Relaxed structures from a DFT study of interstitial H near the interface of Al2O3 on Si(001)

They can include metastable forms and reference structures, such as a clean host or a free molecule. Learned potentials proposed many of the starting structures, and made any amorphous part.

A periodic cell (Al54H5O93Si104, charge +1), relaxed in r2SCAN:
256
Lattice="10.8885 0 0 0 10.8885 0 0.0498 0.3116 31.9149" pbc="T T T"
O 1.429 4.233 0.049
O 3.995 7.091 0.093
Si 8.353 2.567 0.529
Si 0.217 5.287 0.517
Si 5.07 5.922 0.51
Si 5.993 10.423 0.483
Si 7.724 8.755 0.623
Si 10.679 0.428 0.651
Si 2.548 3.179 0.682
Si 3.02 8.26 0.708
Si 6.851 1.332 1.831
Si 1.363 6.958 1.792
Si 6.766 6.972 1.808
Si 1.421 1.525 1.928
Si 9.542 4.154 1.856
Si 9.48 9.689 1.867
Si 4.086 4.337 1.972
Si 4.303 9.672 1.995
Si 5.493 2.831 3.139
Si 8.146 5.567 3.111
Si 2.829 0.148 3.223
Si 0.023 8.307 3.158
Si 8.193 0.126 3.333
Si 10.872 2.82 3.283
Si 2.693 5.67 3.296
Si 5.534 8.264 3.366
Si 6.83 4.206 4.534
Si 9.474 6.965 4.489
Si 1.396 9.677 4.545
Si 4.141 1.532 4.594
Si 1.399 4.192 4.584
Si 9.553 1.485 4.672
Si 4.105 6.947 4.668
Si 6.876 9.636 4.704
Si 10.664 5.376 5.744
Si 5.489 5.559 5.95
Si 0.065 0.129 5.965
Si 5.493 0.165 5.981
Si 2.764 2.866 5.977
Si 8.158 2.859 5.961
Si 8.236 8.277 6.021
Si 2.801 8.394 5.952
H 0.608 6.388 6.654
Si 1.408 1.494 7.338
Si 4.136 4.224 7.322
Si 6.837 6.921 7.341
Si 9.609 9.668 7.338
Si 6.838 1.509 7.366
Si 9.495 4.185 7.373
Si 4.138 9.712 7.366
Si 1.631 7.197 7.572
Si 8.238 0.143 8.697
Si 2.76 0.156 8.726
Si 0.039 2.854 8.697
Si 5.48 2.888 8.708
Si 2.832 5.569 8.746
Si 8.199 5.601 8.725
Si 5.494 8.311 8.701
Si 0.042 8.392 8.789
Si 4.126 1.521 10.054
Si 9.571 1.506 10.102
Si 1.391 4.234 10.052
Si 6.85 4.231 10.085
Si 4.167 6.957 10.113
Si 9.572 6.976 10.073
Si 6.874 9.671 10.055
Si 1.415 9.719 10.15
Si 5.526 0.182 11.379
Si 2.746 2.855 11.402
Si 0.046 5.617 11.397
Si 0.029 0.163 11.514
Si 8.178 2.857 11.455
Si 5.554 5.613 11.476
Si 2.768 8.3 11.453
Si 8.216 8.324 11.456
Si 4.164 4.181 12.712
Si 9.539 4.291 12.728
Si 4.192 9.694 12.696
Si 1.409 1.536 12.839
Si 1.384 6.937 12.807
Si 6.832 1.484 12.855
Si 6.917 6.971 12.882
Si 9.523 9.684 12.874
Si 2.825 5.521 14.028
Si 10.844 2.95 14.083
Si 5.535 8.426 14.123
Si 2.857 10.996 14.081
Si 5.448 2.861 14.184
Si 10.878 8.278 14.189
Si 8.15 0.147 14.296
Si 8.277 5.571 14.253
Si 4.15 6.979 15.275
Si 1.446 4.196 15.387
Si 1.435 9.681 15.386
Si 9.496 1.662 15.538
Si 4.1 1.474 15.579
Si 6.824 4.195 15.553
Si 9.6 6.942 15.707
Si 6.766 9.684 15.74
Si 0.453 0.607 16.434
Si 2.159 2.283 16.591
Si 2.673 8.146 16.633
Si 5.682 5.904 16.66
Si 0.521 5.809 16.779
Si 7.972 8.098 17.046
Si 5.589 0.431 17.116
Si 7.95 2.728 17.06
O 1.574 7.024 17.171
O 6.852 6.899 17.296
O 6.963 1.383 17.52
H 4.883 5.36 17.775
O 3.608 8.727 17.8
H 0.131 0.309 17.857
O 2.207 2.352 18.249
O 0.432 5.036 18.215
O 8.523 8.752 18.407
O 8.29 3.356 18.482
O 5.188 0.373 18.746
Al 1.62 0.85 19.303
Al 1.07 3.628 19.263
O 1.51 10.027 19.27
Al 7.027 0.885 19.427
Al 3.752 8.266 19.46
O 8.788 0.613 19.607
O 2.514 4.673 19.589
O 5.454 7.624 19.587
O 0.347 2.051 19.684
O 5.435 4.701 19.822
Al 1.179 6.05 19.766
O 7.935 5.621 19.861
Al 8.655 9.639 19.945
Al 6.272 6.162 20.029
O 2.266 7.475 20.001
O 10.707 7.208 20.096
Al 7.635 3.785 20.158
O 6.587 2.299 20.322
O 6.913 10.164 20.325
Al 0.872 8.783 20.355
Al 4.441 11.086 20.437
O 2.897 1.042 20.523
Al 9.836 1.604 20.635
Al 3.92 4.428 20.572
O 0.295 4.679 20.586
Al 9.136 6.637 20.708
O 4.296 9.39 20.716
O 10.187 9.634 20.804
Al 6.041 8.701 20.984
O 8.095 8.114 21.091
O 9.079 3.138 21.167
O 4.146 3.035 21.626
O 6.116 6.633 21.778
O 5.237 0.73 21.935
O 10.623 0.933 22.048
O 3.42 5.498 21.999
Al 2.826 1.91 22.068
Al 5.86 2.501 22.071
O 6.938 4.063 22.054
O 1.395 9.213 22.109
Al 10.448 4.439 22.153
O 9.096 5.694 22.237
O 1.538 3.118 22.382
Al 10.659 10.036 22.518
Al 4.664 6.47 22.749
O 6.237 9.137 22.748
O 7.378 1.672 22.912
Al 8.221 8.449 22.895
Al 6.684 10.932 22.918
Al 8.337 3.12 22.977
Al 2.187 4.65 22.976
O 0.732 5.609 23.057
Al 7.236 5.579 23.099
O 10.011 8.307 23.178
O 2.187 0.893 23.336
O 3.997 7.965 23.264
O 8.37 10.222 23.258
Al 2.442 8.769 23.409
Al 0.438 1.811 23.513
O 10.081 3.173 23.452
Al 10.916 6.994 23.947
O 5.299 2.733 23.965
O 5.501 5.573 23.981
O 7.67 7.149 23.96
O 10.772 10.815 24.248
O 7.959 4.349 24.311
Al 4.996 9.178 24.28
O 3.002 4.141 24.433
O 5.752 10.827 24.509
O 1.479 7.84 24.574
Al 4.767 4.209 24.706
O 3.217 9.758 24.725
Al 9.156 10.481 24.843
Al 2.158 0.439 25.085
Al 5.086 1.422 25.085
O 1.048 2.056 25.299
O 10.264 6.162 25.358
Al 8.88 5.068 25.59
Al 7.413 7.681 25.647
O 5.725 8.29 25.649
O 3.458 1.574 25.695
O 8.573 9.044 25.708
Al 2.329 3.154 25.846
O 8.581 0.606 26.194
Al 2.016 8.441 26.194
O 7.731 6.1 26.447
O 1.449 10.22 26.434
O 4.51 4.346 26.484
O 5.887 2.015 26.56
O 1.857 4.9 26.577
O 9.88 4.231 26.811
O 3.483 7.437 26.752
Al 0.287 5.751 26.913
Al 3.408 5.705 27.053
Al 7.366 1.368 27.17
O 0.814 7.523 27.184
Al 5.197 8.112 27.416
Al 8.243 9.752 27.369
O 2.752 2.883 27.722
Al 4.738 2.862 27.669
O 7.258 8.294 27.688
Al 0.416 10.867 27.726
Al 9.677 2.981 27.982
O 9.953 9.726 27.972
O 7.969 2.65 28.167
Al 7.622 6.593 28.171
O 7.062 10.89 28.218
O 10.629 1.528 28.32
O 5.665 6.544 28.263
O 4.684 9.422 28.383
O 9.443 6.893 28.535
Al 10.658 8.131 28.487
O 0.515 5.231 28.686
O 4.442 1.352 28.774
Al 1.912 4.197 28.82
O 3.324 5.279 28.835
Al 2.713 1.541 28.939
O 1.802 10.942 28.927
O 5.608 3.773 28.951
Al 5.461 10.753 29.108
O 7.962 5.227 29.297
Al 5.006 5.395 29.401
Al 7.291 3.635 29.516
Al 9.813 5.41 29.609
O 9.901 3.51 29.68
O 1.655 2.702 29.878
O 0.581 8.561 29.901
Al 10.863 2.077 30.148
Al 1.403 9.94 30.36
O 5.697 10.909 30.836
O 0.379 0.427 31.008
O 5.507 5.548 31.03
O 7.517 3.152 31.145
O 10.272 6.012 31.171
H 8.196 8.688 31.156
H 3.425 2.873 31.526
O 2.601 9.648 31.524
O 9.769 1.977 31.883

A periodic cell (Al54H5O93Si104, net moment 1 μB), relaxed in r2SCAN:
256
Lattice="10.8885 0 0 0 10.8885 0 0.0498 0.3116 31.9149" pbc="T T T"
O 1.43 4.23 0.032
O 3.981 7.082 0.075
Si 8.353 2.564 0.533
Si 0.219 5.285 0.518
Si 5.062 5.922 0.51
Si 5.987 10.423 0.489
Si 7.715 8.753 0.626
Si 10.676 0.412 0.653
Si 2.547 3.177 0.683
Si 3.015 8.253 0.708
Si 6.85 1.331 1.836
Si 1.361 6.955 1.799
Si 6.755 6.968 1.806
Si 1.422 1.507 1.915
Si 9.543 4.15 1.856
Si 9.475 9.681 1.871
Si 4.082 4.339 1.974
Si 4.299 9.664 1.998
Si 5.492 2.835 3.142
Si 8.143 5.571 3.108
Si 2.828 0.141 3.228
Si 0.018 8.303 3.166
Si 8.193 0.122 3.338
Si 10.878 2.806 3.272
Si 2.688 5.662 3.306
Si 5.528 8.258 3.373
Si 6.834 4.207 4.537
Si 9.471 6.951 4.484
Si 4.141 1.534 4.596
Si 1.375 4.183 4.573
Si 1.401 9.664 4.553
Si 9.556 1.484 4.674
Si 4.093 6.948 4.679
Si 6.873 9.635 4.707
Si 10.679 5.399 5.731
Si 0.069 0.125 5.966
Si 5.501 0.174 5.986
Si 2.76 2.876 5.969
Si 8.168 2.867 5.97
Si 5.488 5.559 5.953
Si 8.242 8.274 6.014
Si 2.804 8.397 5.978
H 0.703 6.351 6.63
Si 1.413 1.5 7.337
Si 4.133 4.224 7.326
Si 6.845 6.923 7.341
Si 9.612 9.661 7.339
Si 6.85 1.516 7.364
Si 9.512 4.201 7.35
Si 4.146 9.719 7.355
Si 1.693 7.244 7.654
Si 8.249 0.147 8.693
Si 2.764 0.157 8.72
Si 0.045 2.869 8.687
Si 5.488 2.891 8.705
Si 8.215 5.601 8.717
Si 5.498 8.314 8.696
Si 2.85 5.582 8.758
Si 0.056 8.394 8.79
Si 4.13 1.525 10.05
Si 1.408 4.237 10.046
Si 6.885 9.671 10.049
Si 9.584 1.516 10.096
Si 6.863 4.237 10.08
Si 4.183 6.952 10.113
Si 9.577 6.984 10.067
Si 1.412 9.724 10.143
Si 5.535 0.184 11.372
Si 2.758 2.863 11.404
Si 8.19 2.864 11.448
Si 0.058 5.624 11.387
Si 2.777 8.305 11.434
Si 0.045 0.183 11.514
Si 5.583 5.625 11.479
Si 8.229 8.33 11.456
Si 4.182 4.192 12.706
Si 9.552 4.298 12.722
Si 4.199 9.694 12.689
Si 1.423 1.548 12.845
Si 6.844 1.49 12.847
Si 1.397 6.946 12.797
Si 6.937 6.977 12.889
Si 9.537 9.697 12.868
Si 2.837 5.531 14.019
Si 10.856 2.962 14.083
Si 5.544 8.43 14.119
Si 2.87 11 14.076
Si 5.462 2.869 14.176
Si 10.89 8.285 14.181
Si 8.162 0.155 14.291
Si 8.296 5.578 14.253
Si 4.159 6.984 15.275
Si 1.458 4.21 15.382
Si 1.447 9.685 15.382
Si 9.507 1.67 15.536
Si 6.838 4.202 15.55
Si 4.111 1.482 15.572
Si 9.614 6.952 15.705
Si 6.777 9.689 15.734
Si 0.472 0.619 16.424
Si 2.171 2.297 16.581
Si 2.683 8.152 16.632
Si 5.694 5.91 16.657
Si 0.534 5.821 16.775
Si 7.981 8.103 17.042
Si 5.596 0.435 17.106
Si 7.96 2.734 17.057
O 1.588 7.031 17.189
O 6.859 6.907 17.307
O 6.969 1.389 17.522
H 4.897 5.366 17.774
O 3.61 8.738 17.807
H 0.161 0.33 17.853
O 2.206 2.363 18.246
O 0.438 5.046 18.216
O 8.525 8.756 18.411
O 8.292 3.354 18.488
O 5.196 0.379 18.744
Al 1.617 0.856 19.287
Al 1.075 3.632 19.254
O 1.507 10.031 19.282
Al 7.028 0.891 19.417
Al 3.745 8.273 19.462
O 8.789 0.616 19.608
O 2.518 4.678 19.591
O 5.447 7.625 19.6
O 0.35 2.058 19.687
O 5.442 4.698 19.828
Al 1.177 6.054 19.756
O 7.936 5.623 19.864
Al 8.655 9.644 19.942
Al 6.274 6.165 20.03
O 2.264 7.48 20.011
O 10.705 7.212 20.099
Al 7.631 3.786 20.153
O 6.588 2.297 20.326
O 6.916 10.171 20.33
Al 4.442 0.208 20.427
Al 0.869 8.786 20.358
O 2.896 1.049 20.514
Al 9.838 1.609 20.632
Al 3.922 4.429 20.571
O 0.297 4.683 20.583
Al 9.134 6.64 20.707
O 4.294 9.401 20.714
O 10.182 9.633 20.81
Al 6.037 8.713 20.98
O 8.09 8.114 21.093
O 9.079 3.142 21.168
O 4.144 3.037 21.628
O 6.119 6.621 21.785
O 5.233 0.732 21.935
O 10.619 0.936 22.049
O 3.421 5.498 21.999
Al 2.821 1.91 22.062
Al 5.859 2.5 22.071
O 6.937 4.059 22.057
Al 10.446 4.439 22.147
O 1.39 9.216 22.114
O 9.096 5.697 22.238
O 1.532 3.117 22.376
Al 10.654 10.038 22.521
O 6.23 9.137 22.747
Al 4.664 6.467 22.751
O 7.377 1.67 22.913
Al 8.217 8.446 22.895
Al 6.68 10.932 22.915
Al 8.336 3.12 22.976
Al 2.185 4.647 22.97
O 0.732 5.607 23.057
Al 7.232 5.578 23.099
O 10.007 8.306 23.181
O 2.185 0.896 23.336
O 3.993 7.963 23.264
O 8.363 10.219 23.26
Al 2.439 8.768 23.41
Al 0.437 1.814 23.512
O 10.08 3.175 23.452
Al 10.912 6.99 23.947
O 5.3 2.729 23.969
O 5.496 5.57 23.988
O 7.665 7.149 23.962
O 10.765 10.816 24.249
O 7.956 4.347 24.31
Al 4.992 9.178 24.279
O 3.001 4.126 24.421
O 5.747 10.826 24.508
O 1.475 7.839 24.574
Al 4.76 4.204 24.706
O 3.214 9.761 24.722
Al 9.149 10.481 24.844
Al 2.154 0.443 25.088
Al 5.081 1.421 25.09
O 1.046 2.057 25.297
O 10.255 6.158 25.355
Al 8.875 5.063 25.591
Al 7.407 7.677 25.65
O 5.718 8.287 25.649
O 3.454 1.575 25.705
O 8.564 9.043 25.708
Al 2.321 3.163 25.85
O 8.572 0.606 26.193
Al 2.008 8.436 26.197
O 7.722 6.094 26.445
O 1.442 10.217 26.432
O 4.492 4.337 26.484
O 1.85 4.911 26.538
O 5.881 2.013 26.564
O 9.876 4.223 26.807
O 3.475 7.433 26.755
Al 0.285 5.74 26.909
Al 3.389 5.699 27.058
Al 7.361 1.366 27.175
O 0.806 7.515 27.179
Al 5.187 8.105 27.416
Al 8.235 9.748 27.371
O 2.73 2.89 27.736
Al 4.724 2.856 27.673
O 7.256 8.285 27.685
Al 0.411 10.858 27.734
Al 9.676 2.975 27.985
O 9.945 9.716 27.969
O 7.965 2.648 28.168
Al 7.616 6.584 28.171
O 7.055 10.885 28.218
O 10.62 1.517 28.322
O 5.657 6.538 28.26
O 4.681 9.421 28.377
O 9.441 6.878 28.524
Al 10.651 8.121 28.482
O 0.518 5.218 28.678
O 4.429 1.347 28.769
O 3.314 5.274 28.84
Al 2.7 1.533 28.945
O 5.6 3.77 28.948
Al 1.907 4.185 28.878
O 1.798 10.93 28.926
Al 5.452 10.749 29.115
O 7.958 5.22 29.295
Al 4.999 5.392 29.406
Al 7.282 3.631 29.52
Al 9.812 5.401 29.611
O 9.902 3.507 29.677
O 1.641 2.679 29.897
O 0.586 8.549 29.885
Al 10.842 2.063 30.168
Al 1.396 9.929 30.364
O 5.689 10.911 30.837
O 0.357 0.403 30.998
O 5.506 5.546 31.027
O 7.521 3.139 31.14
O 10.283 6.012 31.161
H 8.182 8.692 31.154
H 3.43 2.886 31.52
O 2.599 9.64 31.518
O 9.772 1.97 31.873

A periodic cell (Al54H5O93Si104, charge -1), relaxed in r2SCAN:
256
Lattice="10.8885 0 0 0 10.8885 0 0.0498 0.3116 31.9149" pbc="T T T"
O 1.451 4.244 0.007
O 4.046 7.098 0.09
Si 0.243 5.299 0.519
Si 5.113 5.926 0.533
Si 6.011 10.437 0.493
Si 8.375 2.585 0.551
Si 7.739 8.771 0.636
Si 10.701 0.443 0.687
Si 2.564 3.197 0.688
Si 3.053 8.255 0.71
Si 6.877 1.341 1.84
Si 1.391 6.962 1.799
Si 6.811 6.981 1.84
Si 9.571 4.174 1.873
Si 9.496 9.705 1.882
Si 1.439 1.556 1.956
Si 4.103 4.348 1.976
Si 4.318 9.684 1.997
Si 5.52 2.848 3.136
Si 2.846 0.157 3.234
Si 8.206 5.596 3.163
Si 0.043 8.319 3.158
Si 0.011 2.86 3.321
Si 2.711 5.664 3.314
Si 8.22 0.15 3.355
Si 5.55 8.278 3.377
Si 6.853 4.217 4.54
Si 9.564 6.975 4.548
Si 1.417 9.671 4.547
Si 4.172 1.544 4.585
Si 1.385 4.252 4.649
Si 9.578 1.514 4.7
Si 4.111 6.966 4.677
Si 6.891 9.654 4.713
Si 5.496 5.566 5.949
Si 0.088 0.132 5.969
Si 5.498 0.172 5.996
Si 2.8 2.88 5.957
Si 8.199 2.908 5.985
Si 0.024 5.644 5.963
Si 2.752 8.343 5.982
Si 8.258 8.293 6.019
Si 1.485 1.471 7.306
Si 4.134 4.239 7.332
Si 9.53 4.318 7.315
Si 6.844 6.935 7.337
Si 1.409 6.967 7.347
Si 4.125 9.682 7.346
Si 6.863 1.53 7.364
Si 9.617 9.68 7.351
H 9.786 1.729 7.501
Si 10.727 2.667 8.487
Si 2.785 0.135 8.715
Si 8.235 0.144 8.707
Si 5.476 2.885 8.698
Si 2.736 5.551 8.7
Si 8.2 5.619 8.72
Si 0.057 8.323 8.713
Si 5.47 8.292 8.688
Si 1.3 4.128 9.943
Si 4.124 1.516 10.05
Si 6.859 9.657 10.036
Si 9.544 1.474 10.148
Si 6.854 4.226 10.069
Si 4.112 6.915 10.054
Si 9.573 6.983 10.066
Si 1.396 9.679 10.095
Si 0.056 5.577 11.34
Si 5.519 0.169 11.37
Si 2.711 2.86 11.355
Si 5.523 5.6 11.438
Si 2.754 8.28 11.418
Si 8.204 8.316 11.444
Si 0.027 0.127 11.502
Si 8.169 2.852 11.466
Si 4.143 4.159 12.682
Si 9.541 4.294 12.712
Si 4.174 9.678 12.673
Si 1.409 1.518 12.81
Si 1.364 6.912 12.77
Si 6.819 1.475 12.851
Si 6.895 6.955 12.854
Si 9.515 9.665 12.868
Si 2.815 5.51 14.001
Si 10.838 2.935 14.059
Si 5.52 8.413 14.104
Si 2.848 10.981 14.066
Si 5.432 2.854 14.169
Si 8.266 5.564 14.234
Si 10.869 8.254 14.175
Si 8.147 0.14 14.289
Si 4.138 6.963 15.262
Si 1.438 4.187 15.367
Si 1.425 9.662 15.373
Si 9.495 1.654 15.533
Si 6.815 4.186 15.54
Si 4.093 1.461 15.566
Si 9.586 6.93 15.701
Si 6.758 9.67 15.725
Si 0.459 0.601 16.421
Si 2.155 2.28 16.573
Si 5.674 5.894 16.649
Si 2.662 8.127 16.622
Si 0.511 5.796 16.764
Si 7.945 2.725 17.046
Si 7.958 8.086 17.041
Si 5.583 0.42 17.097
O 1.568 7.005 17.191
O 6.833 6.891 17.32
O 6.956 1.376 17.523
H 4.871 5.356 17.765
O 3.587 8.715 17.8
H 0.16 0.322 17.857
O 2.196 2.353 18.242
O 0.423 5.027 18.215
O 8.498 8.741 18.417
O 8.272 3.342 18.484
O 5.187 0.368 18.745
Al 1.074 3.622 19.244
Al 1.608 0.849 19.277
O 1.509 10.022 19.293
Al 7.015 0.887 19.408
Al 3.728 8.273 19.458
O 8.777 0.609 19.61
O 2.516 4.672 19.581
O 5.431 7.625 19.602
O 0.343 2.053 19.688
Al 1.168 6.047 19.738
O 5.441 4.693 19.832
O 7.928 5.619 19.862
Al 8.642 9.638 19.941
Al 6.266 6.166 20.015
O 2.253 7.471 20.016
Al 7.616 3.781 20.144
O 10.695 7.204 20.093
O 6.577 2.29 20.328
O 6.904 10.17 20.341
Al 4.433 0.204 20.424
Al 0.861 8.777 20.36
O 2.888 1.048 20.511
Al 9.828 1.607 20.628
Al 3.916 4.426 20.567
O 0.305 4.676 20.587
Al 9.124 6.638 20.702
O 4.28 9.397 20.717
O 10.172 9.625 20.809
Al 6.023 8.708 20.983
O 8.083 8.11 21.097
O 9.068 3.14 21.163
O 4.137 3.036 21.628
O 6.11 6.622 21.778
O 5.217 0.731 21.938
O 10.612 0.933 22.045
O 3.414 5.495 21.997
Al 2.82 1.901 22.062
Al 5.851 2.498 22.071
O 6.93 4.057 22.059
Al 10.438 4.439 22.143
O 1.382 9.212 22.117
O 9.089 5.696 22.233
O 1.531 3.106 22.383
Al 10.647 10.037 22.518
Al 4.657 6.466 22.747
O 6.218 9.135 22.751
O 7.369 1.667 22.912
Al 8.214 8.444 22.896
Al 6.67 10.929 22.91
Al 8.329 3.118 22.971
Al 2.179 4.641 22.968
O 0.726 5.602 23.063
Al 7.227 5.576 23.097
O 10.002 8.303 23.185
O 2.184 0.886 23.338
O 3.986 7.96 23.267
O 8.356 10.218 23.254
O 10.074 3.172 23.445
Al 2.433 8.77 23.413
Al 0.434 1.813 23.508
O 5.298 2.73 23.972
O 5.491 5.571 23.983
Al 10.911 6.99 23.951
O 7.659 7.148 23.962
O 10.756 10.821 24.246
O 7.956 4.349 24.31
Al 4.987 9.176 24.282
O 3.001 4.123 24.418
O 5.74 10.828 24.509
O 1.471 7.842 24.577
Al 4.757 4.207 24.708
O 3.21 9.756 24.732
Al 9.139 10.49 24.84
Al 2.153 0.449 25.095
Al 5.082 1.424 25.097
O 1.047 2.063 25.294
O 10.251 6.162 25.36
Al 8.875 5.061 25.595
O 5.715 8.286 25.65
O 3.453 1.579 25.711
Al 7.404 7.678 25.651
O 8.553 9.052 25.701
Al 2.317 3.174 25.856
O 8.564 0.619 26.184
Al 2.01 8.444 26.198
O 7.721 6.094 26.446
O 1.44 10.226 26.437
O 4.492 4.346 26.486
O 1.853 4.929 26.521
O 5.884 2.025 26.567
O 9.879 4.221 26.81
O 3.476 7.439 26.763
Al 0.289 5.747 26.913
Al 3.386 5.704 27.066
Al 7.363 1.379 27.18
O 0.808 7.524 27.179
Al 5.188 8.11 27.42
Al 8.231 9.755 27.366
O 2.729 2.908 27.743
Al 4.727 2.869 27.68
O 7.258 8.287 27.681
Al 0.414 10.86 27.751
Al 9.683 2.979 27.998
O 9.94 9.722 27.955
O 7.97 2.655 28.179
Al 7.621 6.587 28.173
O 7.056 10.891 28.212
O 10.618 1.517 28.339
O 5.66 6.545 28.266
O 4.689 9.433 28.372
O 9.448 6.881 28.517
Al 10.649 8.132 28.48
O 0.53 5.227 28.676
O 4.431 1.357 28.768
Al 1.912 4.195 28.917
O 3.32 5.283 28.85
O 1.806 10.939 28.931
Al 2.702 1.544 28.95
O 5.605 3.781 28.954
Al 5.457 10.758 29.123
O 7.968 5.226 29.293
Al 5.006 5.405 29.423
Al 7.286 3.641 29.535
Al 9.822 5.41 29.618
O 9.919 3.52 29.68
O 1.646 2.683 29.904
O 0.575 8.585 29.877
Al 10.847 2.073 30.197
Al 1.409 9.943 30.381
O 5.71 10.928 30.835
O 0.397 0.425 31.031
O 5.54 5.557 31.034
O 7.548 3.159 31.149
O 10.304 6.026 31.157
H 8.205 8.707 31.163
H 3.436 2.89 31.521
O 2.642 9.615 31.487
O 9.798 1.993 31.874
